Relaxed structures from a DFT study of one Ti atom on free-standing monolayer 1H-MoSe2 with a vacancy of one Mo and all its six Se neighbours

They can include metastable forms and reference structures, such as a clean host or a free molecule. Learned potentials proposed many of the starting structures, and made any amorphous part.

A slab (Mo26Se48Ti), relaxed in r2SCAN+rVV10:
75
Lattice="14.8664 8.5831 0 -14.8664 8.5831 0 0 0 17" pbc="T T F"
Se 1.588 4.921 6.622
Se -4.93 4.746 6.704
Se -1.566 4.748 6.675
Se -10.031 7.564 6.725
Se 8.269 10.448 6.696
Se 6.618 13.332 6.742
Se 3.275 13.43 6.719
Se 4.865 4.708 6.756
Se -6.669 7.629 6.756
Se -3.316 7.638 6.77
Se 6.616 7.612 6.766
Se 10.034 7.561 6.764
Se -0.027 7.73 6.77
Se 3.284 7.701 6.758
Se -11.929 10.219 6.785
Se -8.434 10.469 6.78
Se -5.023 10.489 6.784
Se 4.931 10.527 6.753
Se -1.665 10.607 6.793
Se 1.582 10.627 6.776
Se -6.68 13.307 6.775
Se -3.364 13.391 6.753
Se -0.041 13.773 6.846
Se 11.842 10.239 7.068
Mo -1.114 2.889 8.328
Mo 1.46 3.099 8.271
Mo 9.939 11.379 8.263
Mo 4.716 2.8 8.397
Mo -6.599 5.699 8.391
Mo -3.263 5.666 8.368
Mo 6.539 5.682 8.416
Mo 0 5.776 8.392
Mo 3.264 5.752 8.383
Mo -11.724 8.169 8.417
Mo -8.364 8.553 8.41
Mo -5.007 8.563 8.421
Mo 4.957 8.618 8.408
Mo 8.319 8.574 8.393
Mo -1.679 8.651 8.425
Mo 1.622 8.681 8.419
Mo -6.723 11.407 8.43
Mo 6.634 11.429 8.395
Mo -3.362 11.467 8.441
Mo 3.276 11.505 8.415
Mo -0.034 11.632 8.433
Mo 4.956 14.273 8.413
Mo 1.891 14.565 8.414
Mo 11.717 8.068 8.54
Mo -5.028 14.259 8.455
Mo -1.958 14.49 8.456
Se 13.52 9.324 9.838
Se 2.739 1.634 10.039
Se -4.902 4.655 9.978
Se 4.846 4.711 10.046
Se -3.318 7.59 10.044
Se 6.619 7.632 10.043
Se 3.289 7.681 10.049
Se -8.458 10.464 10.044
Se 8.364 10.476 10.009
Se -0.029 13.778 10.032
Se -1.577 4.589 10.074
Se 8.153 4.718 10.093
Se 1.607 4.837 10.118
Se -10.029 7.57 10.097
Se -6.672 7.604 10.059
Se 9.963 7.583 10.146
Se -0.025 7.696 10.064
Se -5.031 10.472 10.079
Se 4.953 10.528 10.059
Se -1.66 10.591 10.078
Se 1.598 10.618 10.072
Se 6.636 13.322 10.055
Se -3.372 13.378 10.147
Se 3.279 13.433 10.107
Ti 0.268 2.584 10.378

A slab (Mo26Se48Ti), relaxed in r2SCAN+rVV10:
75
Lattice="14.8664 8.5831 0 -14.8664 8.5831 0 0 0 17" pbc="T T F"
Se -1.603 4.613 6.736
Se 1.572 4.613 6.735
Se -4.957 4.74 6.69
Se 4.926 4.74 6.69
Se 8.284 4.798 6.731
Se -6.658 7.641 6.73
Se -3.306 7.602 6.73
Se -0.015 7.588 6.731
Se 3.275 7.602 6.73
Se 6.626 7.641 6.73
Se -10.098 7.661 6.735
Se 10.067 7.661 6.735
Se -8.311 10.501 6.69
Se -4.949 10.523 6.73
Se -1.645 10.525 6.69
Se 1.614 10.525 6.69
Se 4.918 10.524 6.73
Se 8.28 10.501 6.69
Se 6.551 13.381 6.732
Se -3.211 13.493 6.735
Se 3.18 13.494 6.736
Se 2.942 1.713 6.789
Se 11.895 10.296 6.788
Se -0.015 13.76 6.787
Mo 4.881 2.833 8.295
Mo 9.954 11.416 8.294
Mo -0.016 11.518 8.294
Mo -1.238 2.645 8.367
Mo 1.21 2.645 8.368
Mo -3.316 5.649 8.361
Mo 3.285 5.649 8.361
Mo -6.632 5.71 8.376
Mo -0.016 5.661 8.393
Mo 6.601 5.71 8.376
Mo 9.954 5.762 8.392
Mo -11.984 8.33 8.368
Mo 11.954 8.329 8.367
Mo -8.345 8.625 8.361
Mo -4.971 8.589 8.373
Mo -1.647 8.589 8.376
Mo 1.616 8.589 8.376
Mo 4.94 8.589 8.373
Mo 8.313 8.625 8.36
Mo -6.633 11.467 8.376
Mo -3.253 11.492 8.36
Mo 3.222 11.492 8.361
Mo 6.602 11.467 8.376
Mo 4.881 14.345 8.393
Mo -1.688 14.793 8.367
Mo 1.658 14.794 8.368
Ti -0.015 0.007 9.169
Se -1.636 4.55 9.989
Se 1.605 4.55 9.989
Se -4.943 4.695 9.997
Se 4.912 4.695 9.998
Se 8.28 4.795 10.033
Se -6.667 7.65 10.01
Se -3.31 7.59 10.01
Se -0.016 7.593 10.034
Se 3.278 7.59 10.01
Se 6.635 7.649 10.01
Se -10.136 7.721 9.99
Se 10.106 7.721 9.989
Se -8.357 10.512 9.998
Se -4.936 10.527 10.01
Se 4.906 10.527 10.011
Se 8.325 10.512 9.997
Se -1.613 10.56 9.997
Se 1.581 10.56 9.997
Se 6.555 13.378 10.034
Se -3.14 13.497 9.989
Se 3.109 13.497 9.99
Se 1.968 1.151 10.31
Se 12.868 9.734 10.309
Se -0.016 14.884 10.31

A slab (Mo26Se48Ti), relaxed in r2SCAN+rVV10:
75
Lattice="14.8664 8.5831 0 -14.8664 8.5831 0 0 0 17" pbc="T T F"
Se -1.581 4.93 6.702
Se 9.905 7.551 6.737
Se -2.774 1.623 6.807
Se 1.551 4.713 6.804
Se 4.914 4.752 6.805
Se -9.955 7.585 6.824
Se 6.611 7.637 6.841
Se -3.266 7.721 6.836
Se 0.033 7.769 6.837
Se -8.291 10.466 6.819
Se -4.922 10.551 6.848
Se -6.648 13.325 6.836
Se -3.27 13.471 6.832
Se -8.196 4.747 6.874
Se -4.84 4.695 6.854
Se -6.58 7.624 6.863
Se 3.292 7.643 6.861
Se 4.992 10.53 6.879
Se 8.422 10.468 6.861
Se -1.586 10.661 6.866
Se 1.653 10.658 6.894
Se 3.309 13.477 6.897
Se 0.026 13.849 6.987
Se 2.968 1.728 7.318
Ti 13.874 9.126 8.303
Mo 4.931 2.846 8.405
Mo -1.342 3.207 8.414
Mo -4.697 2.751 8.466
Mo 1.065 3.025 8.505
Mo -6.518 5.684 8.502
Mo 3.267 5.665 8.48
Mo 6.57 5.711 8.487
Mo 9.871 5.709 8.493
Mo -3.241 5.78 8.472
Mo 0.006 5.842 8.491
Mo 11.525 8.193 8.459
Mo -8.287 8.567 8.503
Mo -4.923 8.637 8.496
Mo 4.968 8.591 8.504
Mo 8.313 8.551 8.489
Mo -1.618 8.706 8.501
Mo 1.668 8.682 8.511
Mo -6.632 11.429 8.495
Mo 6.72 11.419 8.513
Mo -3.271 11.542 8.513
Mo 3.347 11.538 8.545
Mo 0.011 11.663 8.541
Mo -1.901 14.634 8.511
Mo -9.842 5.713 8.571
Mo -11.495 8.157 8.628
Mo 1.933 14.562 8.637
Se -13.77 8.546 9.442
Se -2.683 1.598 10.008
Se -4.809 4.678 10.109
Se 4.898 4.69 10.113
Se 8.212 4.747 10.146
Se -6.564 7.631 10.135
Se 3.3 7.613 10.136
Se 6.624 7.624 10.145
Se -3.267 7.693 10.143
Se -8.347 10.49 10.12
Se 8.464 10.46 10.118
Se -8.134 4.721 10.181
Se 1.565 4.698 10.194
Se -1.586 4.864 10.206
Se 9.937 7.567 10.226
Se 0.021 7.748 10.163
Se -4.938 10.543 10.154
Se 5.02 10.5 10.163
Se -1.609 10.633 10.167
Se 1.649 10.618 10.167
Se -3.294 13.479 10.192
Se -0.019 13.72 10.153
Se -9.852 7.59 10.298
Se 3.362 13.409 10.274

A slab (Mo26Se48Ti), relaxed in r2SCAN+rVV10:
75
Lattice="14.8664 8.5831 0 -14.8664 8.5831 0 0 0 17" pbc="T T F"
Se 1.258 0.825 6.83
Se 1.672 4.624 6.843
Se 4.939 4.806 6.773
Se -1.521 4.882 6.751
Se 10.005 7.561 6.771
Se 0.077 7.724 6.84
Se -8.269 10.451 6.778
Se -4.931 10.523 6.849
Se 5.071 10.531 6.849
Se -1.579 10.624 6.843
Se -6.629 13.328 6.827
Se -3.293 13.424 6.816
Se 3.364 13.443 6.81
Se -2.585 1.528 6.926
Se -4.784 4.679 6.874
Se -8.188 4.804 6.856
Se -6.604 7.625 6.873
Se -3.246 7.696 6.855
Se 3.336 7.668 6.869
Se 6.683 7.652 6.857
Se -10.155 7.764 6.881
Se 8.498 10.488 6.868
Se 1.678 10.661 6.868
Se -0.027 13.82 6.865
Ti -0.589 0.464 8.5
Mo -4.62 2.732 8.5
Mo 0.99 2.843 8.5
Mo 5.189 3.02 8.5
Mo -1.288 3.169 8.5
Mo -6.507 5.688 8.5
Mo 3.359 5.7 8.5
Mo 6.614 5.714 8.5
Mo -9.893 5.797 8.5
Mo -3.204 5.771 8.5
Mo 0.085 5.798 8.5
Mo -12.148 8.031 8.5
Mo 11.672 8.096 8.5
Mo -8.31 8.639 8.5
Mo -4.93 8.618 8.5
Mo 5.025 8.619 8.5
Mo 8.381 8.58 8.5
Mo -1.574 8.684 8.5
Mo 1.692 8.7 8.5
Mo -6.63 11.44 8.5
Mo -3.264 11.493 8.5
Mo 3.408 11.507 8.5
Mo 6.757 11.463 8.5
Mo 0 11.674 8.5
Mo -4.989 14.272 8.5
Mo 1.85 14.515 8.5
Mo -1.899 14.582 8.5
Se -2.586 1.528 10.074
Se -4.784 4.679 10.126
Se -8.188 4.804 10.144
Se -6.604 7.625 10.128
Se -3.245 7.696 10.145
Se 3.336 7.668 10.132
Se 6.683 7.652 10.143
Se -10.156 7.764 10.12
Se 8.498 10.487 10.133
Se 1.678 10.661 10.132
Se -0.027 13.82 10.135
Se 1.257 0.825 10.169
Se 1.672 4.624 10.157
Se 4.939 4.806 10.228
Se -1.521 4.882 10.249
Se 10.005 7.561 10.229
Se 0.077 7.724 10.16
Se -8.269 10.451 10.223
Se -4.931 10.523 10.151
Se 5.071 10.531 10.152
Se -1.579 10.624 10.157
Se -6.629 13.328 10.173
Se -3.293 13.424 10.183
Se 3.364 13.443 10.19

A slab (Mo26Se48Ti), relaxed in r2SCAN+rVV10:
75
Lattice="14.8664 8.5831 0 -14.8664 8.5831 0 0 0 17" pbc="T T F"
Se 1.58 4.731 6.824
Se -1.567 4.793 6.774
Se 9.931 7.543 6.773
Se -10.022 7.627 6.84
Se 0.008 7.715 6.842
Se -6.679 13.3 6.842
Se -3.308 13.431 6.823
Se 3.25 13.448 6.841
Se -2.62 1.512 6.898
Se 2.901 1.717 6.882
Se -4.835 4.64 6.879
Se -8.225 4.748 6.858
Se 4.866 4.687 6.858
Se -6.613 7.593 6.856
Se -3.286 7.646 6.856
Se 3.281 7.645 6.854
Se 6.6 7.605 6.855
Se 8.43 10.45 6.879
Se -8.39 10.453 6.865
Se -4.981 10.501 6.854
Se 4.983 10.513 6.856
Se -1.627 10.607 6.858
Se 1.618 10.622 6.865
Se -0.037 13.795 6.881
Mo -4.681 2.702 8.501
Mo 4.753 2.768 8.5
Mo 1.277 2.929 8.501
Mo -1.277 3.057 8.501
Mo -9.933 5.734 8.5
Mo -6.546 5.664 8.5
Mo -3.236 5.704 8.501
Mo 3.257 5.698 8.5
Mo 6.544 5.67 8.5
Mo 0.009 5.787 8.5
Mo 11.579 8.159 8.499
Mo -11.734 8.366 8.5
Mo -8.316 8.544 8.5
Mo 8.308 8.533 8.5
Mo -4.964 8.583 8.5
Mo 4.951 8.59 8.5
Mo -1.639 8.662 8.5
Mo 1.643 8.669 8.5
Ti 14.043 9.056 8.5
Mo -6.686 11.408 8.5
Mo 6.688 11.419 8.5
Mo -3.307 11.496 8.5
Mo 3.309 11.513 8.5
Mo -0.021 11.665 8.5
Mo -5.008 14.264 8.5
Mo -1.9 14.597 8.5
Mo 1.752 14.563 8.5
Se -2.62 1.511 10.102
Se 2.902 1.718 10.119
Se -4.835 4.641 10.122
Se -8.225 4.748 10.143
Se 4.866 4.687 10.142
Se -6.613 7.593 10.145
Se -3.286 7.646 10.145
Se 3.281 7.645 10.147
Se 6.601 7.605 10.144
Se 8.429 10.449 10.121
Se -8.39 10.453 10.135
Se -4.981 10.502 10.146
Se 4.983 10.513 10.145
Se -1.627 10.608 10.142
Se 1.618 10.622 10.135
Se -0.038 13.795 10.119
Se 1.58 4.732 10.177
Se -1.568 4.793 10.227
Se 9.931 7.543 10.226
Se -10.022 7.627 10.16
Se 0.008 7.715 10.158
Se -6.678 13.3 10.158
Se -3.309 13.431 10.176
Se 3.249 13.448 10.159

A slab (Mo26Se48Ti), relaxed in r2SCAN+rVV10:
75
Lattice="14.8664 8.5831 0 -14.8664 8.5831 0 0 0 17" pbc="T T F"
Se -8.267 4.781 6.848
Se 8.264 4.781 6.848
Se -0.001 7.613 6.849
Se -11.899 10.294 6.845
Se 11.897 10.294 6.844
Se -0.001 13.732 6.843
Se -1.598 4.612 6.864
Se 1.595 4.612 6.864
Se -4.903 4.698 6.857
Se 4.901 4.698 6.857
Se -6.629 7.625 6.856
Se -3.283 7.614 6.856
Se 3.28 7.613 6.856
Se 6.627 7.625 6.856
Se -10.068 7.659 6.863
Se 10.067 7.659 6.863
Se -8.341 10.486 6.861
Se -4.952 10.516 6.852
Se 4.95 10.515 6.852
Se 8.339 10.486 6.861
Se -1.624 10.571 6.852
Se 1.622 10.57 6.852
Se -3.204 13.479 6.861
Se 3.203 13.478 6.861
Mo -1.357 2.693 8.501
Mo 1.355 2.692 8.501
Mo -4.814 2.78 8.5
Mo 4.812 2.78 8.5
Mo -9.953 5.749 8.5
Mo -6.588 5.695 8.499
Mo -3.269 5.669 8.5
Mo -0.001 5.666 8.5
Mo 3.267 5.669 8.5
Mo 6.585 5.694 8.499
Mo 9.951 5.749 8.5
Mo -11.852 8.408 8.5
Mo 11.85 8.408 8.5
Mo -8.322 8.582 8.499
Mo -4.952 8.586 8.499
Mo -1.629 8.615 8.499
Mo 1.627 8.614 8.499
Mo 4.95 8.586 8.499
Mo 8.32 8.582 8.499
Mo -6.633 11.455 8.499
Mo -3.279 11.497 8.499
Mo 3.278 11.497 8.499
Mo 6.631 11.455 8.499
Mo -0.001 11.594 8.499
Mo -1.66 14.642 8.5
Mo 1.659 14.641 8.5
Ti 0.006 17.158 8.501
Se -1.599 4.613 10.136
Se 1.596 4.613 10.137
Se -4.903 4.698 10.142
Se 4.901 4.698 10.142
Se -6.628 7.625 10.143
Se -3.283 7.614 10.143
Se -0.001 7.614 10.15
Se 3.28 7.614 10.143
Se 6.626 7.625 10.143
Se -10.068 7.658 10.136
Se 10.066 7.659 10.136
Se -8.34 10.485 10.138
Se -4.952 10.516 10.146
Se 4.95 10.515 10.146
Se 8.338 10.485 10.138
Se -1.624 10.571 10.147
Se 1.622 10.57 10.146
Se -3.205 13.478 10.138
Se 3.203 13.477 10.138
Se -8.266 4.78 10.151
Se 8.264 4.781 10.151
Se -11.899 10.294 10.157
Se 11.897 10.294 10.157
Se -0.001 13.731 10.156

A slab (Mo26Se48Ti, net moment 2 μB), relaxed in r2SCAN+rVV10:
75
Lattice="14.8664 8.5831 0 -14.8664 8.5831 0 0 0 17" pbc="T T F"
Se 2.975 1.783 6.7
Se -4.942 4.727 6.705
Se 1.565 4.702 6.715
Se 4.883 4.736 6.749
Se -8.306 4.796 6.716
Se 8.237 4.793 6.747
Se -6.664 7.647 6.724
Se -3.316 7.615 6.749
Se -0.032 7.638 6.748
Se 3.258 7.646 6.74
Se 6.614 7.648 6.749
Se -10.098 7.686 6.712
Se -8.376 10.514 6.74
Se -4.992 10.522 6.74
Se 4.912 10.532 6.724
Se 8.302 10.5 6.705
Se -1.66 10.571 6.749
Se 1.573 10.581 6.74
Se -3.289 13.46 6.715
Se 3.161 13.487 6.713
Se -0.057 13.699 6.7
Se -1.604 4.612 6.771
Se 10.071 7.668 6.77
Se -2.871 1.658 6.888
Mo -4.899 2.828 8.323
Mo 1.33 2.795 8.342
Mo -11.873 8.458 8.336
Mo -1.755 14.617 8.341
Mo 1.604 14.638 8.336
Mo 4.774 2.807 8.376
Mo -6.631 5.721 8.368
Mo -3.309 5.654 8.38
Mo -0.028 5.698 8.402
Mo 3.245 5.709 8.385
Mo 6.569 5.721 8.393
Mo -10.007 5.778 8.352
Mo 9.918 5.76 8.402
Mo -8.363 8.599 8.363
Mo -4.997 8.592 8.383
Mo -1.669 8.618 8.393
Mo 1.605 8.635 8.391
Mo 4.928 8.616 8.383
Mo 8.316 8.623 8.38
Mo -6.675 11.46 8.391
Mo -3.321 11.503 8.385
Mo 3.238 11.527 8.363
Mo 6.597 11.466 8.368
Mo -0.043 11.629 8.376
Mo -1.198 2.7 8.457
Mo 11.93 8.271 8.456
Ti -14.824 8.559 8.736
Se 2.898 1.726 10.025
Se -1.637 4.599 10.039
Se -4.957 4.702 10.001
Se 1.578 4.66 10.027
Se 4.876 4.726 10.025
Se -8.325 4.807 10.001
Se 8.233 4.787 10.048
Se -6.682 7.641 10.017
Se -3.328 7.607 10.026
Se -0.028 7.644 10.048
Se 3.263 7.646 10.034
Se -10.121 7.682 9.987
Se 6.615 7.663 10.025
Se 10.066 7.702 10.038
Se -8.39 10.493 10.019
Se -4.99 10.518 10.034
Se 8.316 10.526 10.001
Se -1.654 10.582 10.025
Se 1.585 10.604 10.019
Se 4.909 10.55 10.016
Se -3.246 13.471 10.027
Se 3.154 13.508 9.987
Se -0.046 13.795 10.025
Se -1.654 0.955 10.3
